Relaxed structures from a DFT study of these cases:
- W on In's site with added H near the interface of amorphous HfO2 on amorphous In3GaZn2O8
- W on In's site near the interface of amorphous HfO2 on amorphous In3GaZn2O8

They can include metastable forms and reference structures, such as a clean host or a free molecule. Learned potentials proposed many of the starting structures, and made any amorphous part.

A periodic cell (Ga10HHf40In29O160WZn20, charge +2), relaxed in r2SCAN:
261
Lattice="11 0 0 0 11 0 0 0 26.6804" pbc="T T T"
O 4.365 5.776 0.343
In 1.704 9.246 0.254
O 5.035 0.063 0.531
Ga 0.837 4.102 0.722
O 3.471 8.303 0.733
In 9.659 1.821 0.943
O 10.491 5.401 0.94
Zn 5.064 1.92 1.082
O 0.388 7.804 1.158
O 7.025 5.337 1.431
Zn 6.904 7.42 1.431
O 7.391 9.68 1.487
O 8.847 7.366 1.674
In 9.594 9.418 1.794
In 1.929 0.966 1.873
O 0.602 2.618 1.916
O 1.945 5.105 1.925
O 0.681 10.258 1.893
In 4.865 9.555 1.958
In 3.64 6.573 2.096
Zn 7.192 0.481 2.194
O 3.573 2.186 2.429
Zn 5.899 4.172 2.41
In 8.878 5.259 2.368
Ga 0.719 6.462 2.427
O 9.203 0.438 2.491
O 6.443 2.34 2.497
O 5.371 7.662 2.776
O 9.169 3.22 2.902
O 3.108 10.449 2.937
Zn 3.046 3.868 3.189
O 2.092 7.369 3.324
O 4.609 5.08 3.466
O 5.761 10.785 3.547
O 10.501 5.91 3.7
In 1.501 9.288 3.671
Zn 4.182 0.886 3.869
O 10.24 9.135 3.911
Zn 7.681 2.449 3.997
In 0.041 3.404 3.96
O 7.884 5.634 4.295
O 0.6 1.348 4.371
In 9.88 0.162 4.519
O 1.861 4.165 4.641
In 9.204 7.411 4.622
In 5.726 6.63 4.653
O 7.25 8.125 4.919
O 7.965 0.743 5.005
In 6.591 9.989 5.308
O 3.41 1.359 5.531
O 7.054 3.134 5.749
O 3.769 6.941 5.696
O 9.895 3.668 5.791
O 1.795 9.439 5.755
Ga 7.94 4.739 5.931
In 2.58 5.27 6.203
In 1.468 1.008 6.265
H 0.894 3.424 6.444
O 6.265 5.585 6.401
O 4.689 9.741 6.359
O 9.944 7.816 6.532
Ga 3.281 8.52 6.496
O 10.556 0.029 6.574
Ga 4.198 0.44 6.942
Zn 5.431 3.592 6.922
In 7.574 1.431 7.035
Zn 0.258 9.147 6.981
O 7.425 10.35 7.213
O 5.508 1.604 7.417
O 8.963 5.187 7.438
W 10.648 3.798 7.513
O 3.753 4.295 7.54
O 0.82 5.271 7.591
Ga 9.161 6.974 7.928
O 2.656 0.351 7.955
O 9.133 2.434 7.984
O 0.647 2.233 8.127
Zn 6.217 6.117 8.207
O 2.698 8.082 8.199
In 10.181 0.477 8.618
O 7.554 7.477 8.714
O 6.305 4.111 8.78
O 0.435 9.73 8.869
Zn 1.445 6.738 9.06
In 6.974 9.565 9.054
O 10.436 7.004 9.264
Zn 2.114 1.88 9.419
Zn 5.445 1.29 9.453
O 7.353 1.304 9.559
O 10.159 4.205 9.601
In 4.294 4.436 9.623
In 2.578 9.743 9.557
O 4.982 10.37 9.556
In 8.038 3.429 9.698
O 8.972 9.999 9.741
O 3.986 2.407 9.879
O 5.25 6.427 9.871
O 2.619 5.644 10.227
Ga 10.471 8.787 10.286
O 10.372 1.15 10.536
Ga 9.845 5.883 10.73
O 1.31 8.031 10.717
O 2.286 0.406 10.77
In 7.026 7.02 11.044
O 8.068 5.225 11.074
O 6.626 9.043 11.13
In 8.432 0.586 11.238
O 1.659 2.931 11.173
In 3.756 7.149 11.201
O 9.174 7.63 11.318
O 3.547 9.135 11.548
In 10.611 2.989 11.569
Ga 5.151 10.096 11.559
O 8.494 2.712 11.7
Zn 0.739 0.361 11.886
In 3.577 1.889 11.939
O 4.07 4.079 12.042
In 2.022 4.756 12.114
O 10.857 5.168 12.118
O 10.782 9.672 12.086
O 5.473 0.876 12.152
O 5.429 6.737 12.56
In 1.328 8.332 12.805
Zn 8.065 4.183 12.893
O 8.028 10.678 13.011
O 2.61 6.58 13.137
In 9.119 8.789 13.102
O 10.808 1.508 13.159
Ga 4.987 5.076 13.268
O 2.62 0.984 13.565
O 5.2 9.849 13.642
O 6.405 4.066 13.769
O 10.699 7.458 13.839
O 1.229 3.915 13.942
O 7.723 7.656 14.033
Zn 5.876 8.047 14.004
Hf 6.364 0.411 14.231
O 9.201 4.556 14.397
Hf 10.964 5.559 14.386
Zn 3.382 10.354 14.35
Zn 9.792 0.717 14.713
Hf 1.193 2.014 14.703
O 2.251 8.746 14.66
O 4.314 5.282 14.991
O 5.192 1.918 15.069
O 8.083 0.406 15.388
Hf 3.143 6.986 15.369
O 0.5 10.932 15.366
Zn 8.282 6.709 15.569
O 10.448 2.419 15.675
O 4.901 7.975 15.673
Hf 5.827 3.882 15.764
O 1.482 5.905 15.817
O 2.47 2.384 16.226
O 9.994 5.937 16.242
O 5.85 10.753 16.164
O 3.112 10.714 16.288
O 7.486 2.781 16.355
Hf 9.248 3.851 16.441
O 6.953 5.437 16.373
Hf 1.362 9.731 16.687
Hf 4.341 1.202 16.848
O 7.647 7.944 17.034
Hf 5.818 8.935 17.212
Hf 7.796 0.909 17.323
O 4.682 3.395 17.337
O 2.505 7.823 17.271
O 10.804 8.281 17.367
O 0.137 4.116 17.594
Hf 0.649 6.41 17.657
O 9.492 10.683 17.655
Hf 2.015 3.317 17.917
O 9.239 2.083 18.24
O 8.622 4.646 18.218
O 5.95 1.268 18.31
Hf 7.071 6.018 18.348
Hf 9.048 8.805 18.333
O 5.309 7.385 18.425
O 4.496 9.906 18.523
O 7.232 10.026 18.517
O 1.292 10.67 18.473
O 3.365 1.883 18.671
O 2.19 5.185 18.713
O 0.893 2.135 19.124
Hf 10.484 0.565 19.233
Hf 5.242 2.995 19.44
Hf 10.049 3.684 19.438
O 5.983 4.814 19.353
Hf 3.613 8.152 19.382
O 10.682 5.881 19.502
O 8.34 7.19 19.485
O 1.499 7.724 19.739
O 10.017 9.482 19.996
Hf 5.909 10.708 20.039
Hf 2.506 0.674 20.09
O 6.832 2.428 20.5
Hf 1.533 5.785 20.643
O 4.522 1.043 20.724
O 9.822 1.947 20.705
O 8.725 4.51 20.748
O 3.63 6.578 20.66
O 2.723 9.711 20.741
O 5.089 9.041 20.908
O 0.638 0.187 21.004
O 0.495 3.995 21.033
O 4.295 3.691 21.143
Hf 9.297 6.362 21.139
Hf 0.709 9.076 21.194
O 7.342 10.671 21.387
O 2.303 1.926 21.714
O 0.107 6.986 21.884
Hf 7.486 3.477 21.985
Hf 0.319 2.148 22.071
O 8.027 7.628 22.09
Hf 4.406 5.493 22.216
O 6.422 5.205 22.388
O 2.264 5.638 22.543
Hf 4.154 2.154 22.647
Hf 3.91 9.139 22.59
Hf 8.209 9.537 22.667
O 1.965 8.566 22.832
O 10.223 9.409 22.801
O 4.216 0.036 23.113
O 8.874 5.399 23.101
O 6.194 2.361 23.263
O 8.898 2.621 23.278
O 4.808 7.374 23.279
O 4.042 4.058 23.633
O 0.605 0.675 23.719
O 0.439 3.258 23.81
Hf 7.264 6.598 23.798
Hf 1.354 6.866 23.827
O 7.276 8.657 24.272
O 8.617 10.925 24.274
Hf 9.73 4.213 24.534
O 3.213 1.833 24.551
Hf 7.529 1.721 24.685
Hf 10.513 10.257 24.685
O 6.142 0.199 24.945
O 10.939 5.91 24.934
O 3.744 9.208 24.858
O 5.761 5.806 25
O 2.809 6.314 25.066
Hf 1.182 1.911 25.245
O 0.573 8.501 25.25
Hf 4.134 0.127 25.252
O 8.062 3.519 25.502
O 8.396 6.295 25.52
Hf 3.871 4.345 25.6
Hf 4.497 7.398 25.583
Hf 7.294 9.892 26.07
O 10.85 0.586 26.197
O 10.612 3.142 26.207
O 9.293 9.157 26.246
O 2.191 3.503 26.292
Zn 6.79 4.722 26.299
O 5.31 3.192 26.369
Hf 10.031 7.112 26.369
O 2.38 0.304 26.491
O 6.039 8.313 26.569
O 7.93 0.978 26.671

A periodic cell (Ga10HHf40In29O160WZn20, charge +4), relaxed in r2SCAN:
261
Lattice="11 0 0 0 11 0 0 0 26.6804" pbc="T T T"
O 7.932 0.984 0.009
In 1.687 9.255 0.256
O 4.364 5.77 0.361
O 5.043 0.087 0.547
Ga 0.822 4.115 0.7
O 3.445 8.306 0.737
In 9.682 1.8 0.927
O 10.455 5.446 0.919
Zn 5.08 1.946 1.081
O 0.287 7.827 1.19
O 7.045 5.398 1.427
Zn 6.934 7.492 1.535
O 7.432 9.675 1.475
In 9.618 9.406 1.818
In 1.939 0.973 1.869
O 0.597 2.626 1.894
O 1.909 5.098 1.941
In 4.843 9.575 1.948
O 0.697 10.268 1.884
Zn 7.199 0.503 2.144
In 3.611 6.588 2.088
O 8.763 7.444 2.297
O 3.579 2.186 2.414
Zn 5.889 4.234 2.395
In 8.867 5.235 2.396
Ga 0.67 6.457 2.431
O 9.201 0.445 2.49
O 6.426 2.39 2.53
O 5.331 7.699 2.792
O 9.172 3.216 2.963
O 3.118 10.465 2.962
Zn 3.046 3.859 3.161
O 2.047 7.358 3.33
O 4.576 5.108 3.487
O 5.799 10.79 3.532
O 10.539 5.765 3.725
In 1.511 9.301 3.668
Zn 4.233 0.911 3.849
In 0.087 3.457 3.902
Zn 7.66 2.468 4.022
O 10.313 9.209 3.983
O 0.622 1.363 4.323
O 7.812 5.627 4.313
In 9.883 0.223 4.502
In 9.156 7.452 4.494
In 5.714 6.691 4.631
O 1.937 4.004 4.72
O 7.967 0.767 5.042
O 7.223 8.115 5.071
In 6.608 10.012 5.312
O 3.491 1.372 5.533
O 3.782 7.053 5.646
O 7.118 3.153 5.832
O 1.829 9.519 5.763
O 10.283 3.634 5.909
Ga 7.772 4.852 5.963
In 2.731 5.321 6.019
In 1.533 0.982 6.159
O 6.106 5.591 6.422
O 4.731 9.788 6.422
O 9.952 7.787 6.455
Ga 3.304 8.595 6.513
O 10.601 0.095 6.588
Zn 0.235 9.146 6.88
Ga 4.207 0.474 6.99
Zn 5.372 3.59 6.98
In 7.53 1.429 7.063
O 8.963 5.206 7.347
O 7.476 10.363 7.251
O 5.497 1.649 7.483
O 3.687 4.354 7.563
O 1.048 5.189 7.644
W 10.457 3.712 7.682
O 2.619 0.408 7.95
O 0.865 2.571 7.907
Ga 9.148 7.009 7.872
O 9.21 2.347 7.952
H 1.753 4.675 8.092
Zn 6.154 6.183 8.218
O 2.75 8.123 8.213
In 10.122 0.31 8.605
O 7.549 7.473 8.681
O 6.292 4.165 8.787
O 0.412 9.641 8.829
In 6.927 9.521 9.043
Zn 1.45 6.852 9.064
O 10.41 6.964 9.235
Zn 2.119 1.903 9.386
Zn 5.455 1.29 9.533
O 10.012 4.238 9.52
In 2.586 9.777 9.543
O 4.97 10.388 9.532
O 7.382 1.383 9.558
In 4.287 4.469 9.66
O 8.933 9.977 9.772
O 3.989 2.434 9.879
In 7.895 3.461 9.858
O 5.239 6.453 9.904
O 2.596 5.671 10.201
Ga 10.459 8.756 10.296
O 10.384 1.207 10.429
O 2.263 0.435 10.734
Ga 9.791 5.927 10.745
O 1.271 8.031 10.73
O 1.612 2.969 11.09
O 8.03 5.238 11.131
In 6.983 7.03 11.125
O 6.587 9.042 11.112
In 8.47 0.588 11.239
In 3.723 7.167 11.222
O 9.142 7.644 11.308
O 3.514 9.162 11.524
Ga 5.131 10.103 11.574
In 10.616 2.967 11.69
O 8.507 2.709 11.758
Zn 0.738 0.345 11.855
In 3.558 1.909 11.933
O 4.039 4.096 12.031
O 5.459 0.897 12.094
In 1.989 4.772 12.08
O 10.816 5.15 12.062
O 10.752 9.68 12.065
O 5.377 6.75 12.586
In 1.304 8.345 12.819
Zn 8.043 4.196 12.953
O 8.002 10.672 12.986
O 10.786 1.436 13.146
O 2.573 6.574 13.114
In 9.101 8.801 13.115
Ga 4.941 5.082 13.286
O 2.597 0.976 13.527
O 5.19 9.867 13.618
O 6.361 4.059 13.753
O 10.67 7.45 13.815
O 1.166 3.873 13.87
O 7.702 7.61 13.976
Zn 5.867 8.065 14.023
Hf 6.362 0.42 14.241
O 9.212 4.538 14.401
Hf 10.96 5.559 14.389
Zn 3.373 10.362 14.351
O 2.252 8.743 14.646
Hf 1.188 1.982 14.718
Zn 9.796 0.682 14.755
O 4.296 5.281 15.008
O 5.182 1.914 15.057
O 8.079 0.368 15.385
Hf 3.137 6.995 15.384
O 0.517 10.925 15.357
Zn 8.27 6.71 15.558
O 10.441 2.402 15.659
O 4.896 7.985 15.674
Hf 5.822 3.878 15.768
O 1.476 5.886 15.793
O 5.84 10.746 16.146
O 2.469 2.391 16.205
O 9.99 5.935 16.229
O 7.486 2.764 16.331
O 3.107 10.714 16.279
Hf 9.246 3.84 16.45
O 6.963 5.425 16.366
Hf 1.365 9.718 16.704
Hf 4.346 1.191 16.848
O 7.658 7.946 17.015
O 2.493 7.817 17.245
Hf 5.828 8.935 17.215
Hf 7.807 0.904 17.325
O 4.683 3.387 17.333
O 10.809 8.273 17.359
O 0.141 4.109 17.579
Hf 0.646 6.397 17.646
O 9.508 10.681 17.647
Hf 2.023 3.312 17.91
O 9.246 2.085 18.225
O 8.629 4.641 18.218
O 5.96 1.262 18.298
Hf 7.078 6.015 18.348
Hf 9.057 8.801 18.33
O 5.322 7.383 18.419
O 4.508 9.909 18.517
O 7.245 10.027 18.508
O 1.305 10.661 18.475
O 3.37 1.871 18.659
O 2.198 5.182 18.691
O 0.899 2.131 19.114
Hf 10.495 0.562 19.231
Hf 5.253 2.986 19.435
Hf 10.061 3.681 19.437
O 5.997 4.804 19.353
Hf 3.641 8.156 19.403
O 10.697 5.879 19.491
O 8.35 7.185 19.479
O 1.527 7.725 19.732
O 10.037 9.474 19.987
Hf 5.927 10.712 20.038
Hf 2.522 0.669 20.089
O 6.848 2.405 20.482
Hf 1.555 5.777 20.622
O 3.654 6.564 20.648
O 4.536 1.039 20.718
O 9.831 1.945 20.695
O 2.741 9.712 20.744
O 8.745 4.509 20.756
O 5.104 9.036 20.902
O 0.65 0.185 21
O 0.513 3.988 21.02
O 4.321 3.678 21.14
Hf 9.315 6.363 21.137
Hf 0.726 9.071 21.184
O 7.355 10.663 21.39
O 2.322 1.922 21.711
O 0.136 6.981 21.871
Hf 7.499 3.453 21.969
Hf 0.339 2.139 22.057
O 8.039 7.623 22.089
Hf 4.441 5.482 22.202
O 6.451 5.188 22.392
O 2.296 5.61 22.519
Hf 4.17 2.151 22.648
Hf 3.939 9.139 22.596
Hf 8.216 9.529 22.672
O 1.994 8.565 22.827
O 10.233 9.401 22.799
O 4.235 0.038 23.119
O 8.902 5.409 23.112
O 6.214 2.343 23.257
O 8.915 2.605 23.271
O 4.827 7.363 23.273
O 4.075 4.058 23.632
O 0.63 0.658 23.717
O 0.463 3.235 23.801
Hf 7.285 6.589 23.797
Hf 1.418 6.851 23.782
O 7.278 8.645 24.279
O 8.633 10.909 24.295
Hf 9.746 4.178 24.5
O 3.235 1.84 24.562
Hf 7.536 1.715 24.689
Hf 10.533 10.254 24.671
O 10.995 5.883 24.873
O 3.781 9.203 24.861
O 6.161 0.188 24.961
O 5.795 5.816 25.018
O 2.845 6.304 25.059
Hf 1.208 1.905 25.241
O 0.599 8.478 25.239
Hf 4.154 0.125 25.255
O 8.072 3.525 25.483
O 8.441 6.335 25.54
Hf 3.883 4.344 25.596
Hf 4.526 7.395 25.59
Hf 7.32 9.865 26.068
O 10.861 0.581 26.189
O 10.619 3.15 26.199
Hf 10.137 7.09 26.246
O 2.194 3.515 26.29
Zn 6.818 4.728 26.309
O 9.312 9.101 26.27
O 5.339 3.211 26.374
O 2.39 0.298 26.486
O 6.048 8.308 26.615

A periodic cell (Ga10HHf40In29O160WZn20, charge +4), relaxed in r2SCAN:
261
Lattice="11 0 0 0 11 0 0 0 26.6804" pbc="T T T"
O 7.926 0.97 0.007
In 1.686 9.255 0.257
O 4.354 5.769 0.363
O 5.033 0.073 0.557
Ga 0.816 4.105 0.715
O 3.435 8.3 0.759
In 9.67 1.799 0.928
O 10.449 5.437 0.932
Zn 5.051 1.93 1.091
O 0.3 7.808 1.202
O 7.037 5.398 1.427
Zn 6.92 7.489 1.548
O 7.423 9.664 1.482
In 9.612 9.401 1.818
In 1.916 0.963 1.906
O 0.584 2.621 1.904
O 0.693 10.249 1.889
O 1.906 5.09 1.954
In 4.829 9.57 1.97
Zn 7.189 0.494 2.141
In 3.598 6.578 2.095
O 8.758 7.439 2.3
O 3.563 2.172 2.439
Zn 5.869 4.223 2.365
In 8.856 5.232 2.404
Ga 0.658 6.438 2.446
O 9.198 0.439 2.484
O 6.416 2.381 2.512
O 5.315 7.689 2.811
O 9.158 3.208 2.947
O 3.105 10.451 2.992
Zn 3.037 3.846 3.189
O 2.033 7.316 3.393
O 4.567 5.098 3.477
O 5.788 10.789 3.54
O 10.527 5.753 3.746
In 1.496 9.277 3.678
Zn 4.22 0.901 3.878
In 0.052 3.425 3.927
Zn 7.65 2.45 3.999
O 10.301 9.2 3.975
O 0.642 1.331 4.303
O 7.803 5.633 4.316
In 9.886 0.215 4.497
In 9.13 7.46 4.498
In 5.697 6.656 4.645
O 1.904 3.983 4.737
O 7.969 0.756 5.02
O 7.19 8.099 5.093
In 6.606 10.013 5.321
O 3.491 1.398 5.562
O 3.764 7.036 5.705
O 7.137 3.148 5.79
O 1.81 9.518 5.774
O 10.209 3.574 5.924
Ga 7.811 4.833 5.954
In 2.497 5.462 5.956
In 1.53 0.949 6.163
O 6.094 5.538 6.429
O 9.933 7.828 6.446
O 4.72 9.794 6.415
Ga 3.294 8.614 6.531
O 10.584 0.114 6.585
Zn 5.469 3.584 6.949
Zn 0.208 9.179 6.917
Ga 4.233 0.485 7.006
In 7.626 1.454 7.047
O 7.469 10.385 7.238
O 3.631 4.272 7.408
O 8.925 5.234 7.365
O 0.87 5.304 7.43
O 5.547 1.655 7.461
H 3.049 3.502 7.496
W 10.654 3.913 7.64
O 0.924 2.583 7.864
Ga 9.146 7.033 7.861
O 2.638 0.407 7.955
O 9.192 2.426 8.054
Zn 6.216 6.179 8.209
O 2.735 8.11 8.216
In 10.14 0.433 8.614
O 7.553 7.511 8.685
O 6.285 4.145 8.79
O 0.429 9.718 8.837
Zn 1.462 6.791 9.046
In 6.96 9.59 9.055
O 10.428 7.009 9.211
Zn 2.05 1.894 9.423
Zn 5.45 1.312 9.52
O 10.151 4.296 9.461
In 2.588 9.78 9.538
O 4.962 10.402 9.529
O 7.357 1.327 9.608
In 8.024 3.414 9.718
O 3.954 2.448 9.82
In 4.379 4.458 9.776
O 8.972 10.02 9.764
O 5.253 6.452 9.877
O 2.639 5.648 10.174
Ga 10.478 8.792 10.271
O 10.438 1.231 10.479
O 2.275 0.434 10.747
Ga 9.822 5.947 10.715
O 1.29 8.015 10.711
O 8.066 5.235 11.024
O 1.634 2.958 11.136
In 7.016 7.04 11.076
O 6.594 9.052 11.103
In 3.733 7.183 11.191
In 8.5 0.61 11.256
O 9.157 7.656 11.291
O 3.521 9.167 11.522
Ga 5.136 10.113 11.56
O 8.542 2.745 11.701
In 10.64 2.977 11.767
Zn 0.752 0.34 11.883
In 3.547 1.894 11.925
O 4.073 4.092 12.019
O 10.838 5.172 12.045
O 5.438 0.903 12.105
In 2.007 4.782 12.072
O 10.772 9.672 12.06
O 5.402 6.752 12.549
In 1.313 8.331 12.802
Zn 8.042 4.217 12.884
O 8.006 10.678 12.989
O 2.6 6.571 13.094
In 9.109 8.802 13.1
O 10.773 1.412 13.178
Ga 4.966 5.098 13.277
O 2.586 0.965 13.531
O 5.194 9.864 13.614
O 6.385 4.074 13.741
O 1.148 3.856 13.847
O 10.677 7.448 13.806
O 7.711 7.618 13.973
Zn 5.872 8.062 14.001
Hf 6.362 0.412 14.241
Zn 3.376 10.353 14.35
O 9.214 4.522 14.365
Hf 10.954 5.554 14.373
O 2.257 8.733 14.635
Hf 1.186 1.966 14.731
Zn 9.793 0.665 14.784
O 5.184 1.913 15.05
O 4.302 5.277 14.992
O 8.075 0.345 15.398
Hf 3.139 6.992 15.378
O 0.521 10.922 15.377
Zn 8.266 6.714 15.551
O 10.439 2.398 15.67
O 4.904 7.976 15.661
Hf 5.828 3.87 15.755
O 1.475 5.877 15.776
O 5.831 10.743 16.147
O 2.474 2.396 16.206
O 9.984 5.926 16.211
O 7.487 2.752 16.323
O 3.106 10.712 16.28
Hf 9.238 3.84 16.434
O 6.973 5.413 16.358
Hf 1.372 9.708 16.715
Hf 4.348 1.192 16.846
O 7.656 7.938 17.016
O 2.49 7.807 17.236
Hf 5.825 8.927 17.21
Hf 7.805 0.897 17.332
O 4.699 3.381 17.328
O 10.806 8.261 17.36
O 0.137 4.108 17.575
Hf 0.643 6.383 17.634
O 9.508 10.673 17.653
Hf 2.017 3.307 17.912
O 9.239 2.076 18.234
O 8.629 4.635 18.21
O 5.957 1.254 18.302
Hf 7.078 6.007 18.343
Hf 9.056 8.793 18.331
O 5.319 7.374 18.413
O 4.507 9.898 18.52
O 7.242 10.018 18.507
O 1.306 10.652 18.483
O 3.37 1.872 18.661
O 2.195 5.177 18.686
O 0.894 2.125 19.111
Hf 10.492 0.555 19.237
Hf 5.255 2.982 19.437
Hf 10.057 3.674 19.433
O 5.999 4.799 19.353
Hf 3.648 8.147 19.414
O 10.696 5.877 19.487
O 8.346 7.177 19.479
O 1.535 7.723 19.739
O 10.035 9.465 19.99
Hf 5.923 10.702 20.038
Hf 2.522 0.665 20.092
O 6.847 2.398 20.486
Hf 1.553 5.773 20.621
O 3.656 6.548 20.648
O 4.533 1.029 20.722
O 9.83 1.94 20.7
O 8.741 4.502 20.752
O 2.741 9.71 20.754
O 5.099 9.024 20.906
O 0.648 0.181 21.004
O 0.511 3.983 21.018
O 4.324 3.67 21.146
Hf 9.313 6.355 21.135
Hf 0.726 9.066 21.187
O 7.35 10.649 21.391
O 2.32 1.918 21.714
O 0.135 6.974 21.87
Hf 7.499 3.447 21.973
Hf 0.337 2.136 22.062
O 8.038 7.612 22.093
Hf 4.438 5.474 22.21
O 6.449 5.181 22.399
O 2.293 5.604 22.52
Hf 3.932 9.135 22.603
Hf 4.168 2.144 22.655
Hf 8.215 9.518 22.674
O 1.988 8.559 22.833
O 10.231 9.393 22.801
O 4.23 0.032 23.129
O 8.903 5.397 23.111
O 6.212 2.334 23.261
O 8.913 2.596 23.275
O 4.817 7.359 23.28
O 4.071 4.05 23.639
O 0.629 0.652 23.724
O 0.458 3.229 23.807
Hf 7.288 6.579 23.802
Hf 1.413 6.842 23.784
O 7.278 8.634 24.283
O 8.629 10.897 24.297
Hf 9.742 4.171 24.507
O 3.231 1.834 24.572
Hf 7.534 1.702 24.69
Hf 10.53 10.247 24.673
O 10.994 5.876 24.881
O 3.767 9.196 24.875
O 6.154 0.178 24.968
O 5.794 5.811 25.022
O 2.84 6.295 25.061
O 0.595 8.471 25.247
Hf 4.146 0.118 25.267
Hf 1.202 1.897 25.252
O 8.064 3.513 25.487
O 8.447 6.318 25.541
Hf 3.872 4.339 25.603
Hf 4.522 7.387 25.595
Hf 7.313 9.854 26.073
O 10.853 0.572 26.193
O 10.613 3.144 26.205
O 2.185 3.512 26.297
Zn 6.814 4.721 26.31
Hf 10.139 7.08 26.256
O 9.308 9.087 26.278
O 5.322 3.216 26.403
O 2.384 0.301 26.503
O 6.042 8.299 26.619
